Relaxed surfaces of SnZrS4 (P2/m)

Miller indices refer to the conventional cell with roughly a = 6.3 Å, b = 3.6 Å, c = 5.7 Å, beta = 90.2°. A slab's termination, or an adsorbate's site, needn't be the most stable one. Unless it was free, the lattice is the bulk crystal's, which may come from another functional.

A (001) slab (12 S, 3 Sn and 3 Zr atoms), relaxed in r2SCAN+rVV10:
18
Lattice="3.6127 0 0 0 6.3317 0 0 0 29.3316" pbc="T T F"
S 0 1.993 7.2
S 1.806 5.16 7.208
Zr 1.806 3.009 8.685
Sn 0 6.18 8.679
S 1.806 0.86 10.154
S 0 4.035 10.166
S 0 1.838 13.181
S 1.806 5.005 13.196
Zr 1.806 2.856 14.666
Sn 0 6.022 14.666
S 1.806 0.706 16.136
S 0 3.874 16.151
S 0 1.676 19.165
S 1.806 4.851 19.178
Zr 1.806 2.702 20.647
Sn 0 5.863 20.653
S 1.806 0.552 22.123
S 0 3.718 22.131

A (001) slab (16 S, 4 Sn and 4 Zr atoms), relaxed in r2SCAN+rVV10 with the first 8 atoms held:
24
Lattice="3.6127 0 0 0 6.3317 0 0 0 35.0332" pbc="T T F"
Zr 1.806 2.856 14.666
Sn 0 6.022 14.666
S 1.806 0.704 16.111
S 0 3.874 16.13
S 0 1.683 18.903
S 1.806 4.852 18.923
Zr 1.806 2.701 20.367
Sn 0 5.867 20.367
S 0 1.993 7.206
S 1.806 5.159 7.213
Zr 1.806 3.01 8.693
Sn 0 6.181 8.682
S 1.806 0.86 10.16
S 0 4.036 10.172
S 0 1.839 13.177
S 1.806 5.004 13.192
S 1.806 0.552 21.841
S 0 3.717 21.856
S 0 1.52 24.861
S 1.806 4.697 24.874
Zr 1.806 2.547 26.34
Sn 0 5.707 26.351
S 1.806 0.398 27.82
S 0 3.563 27.827
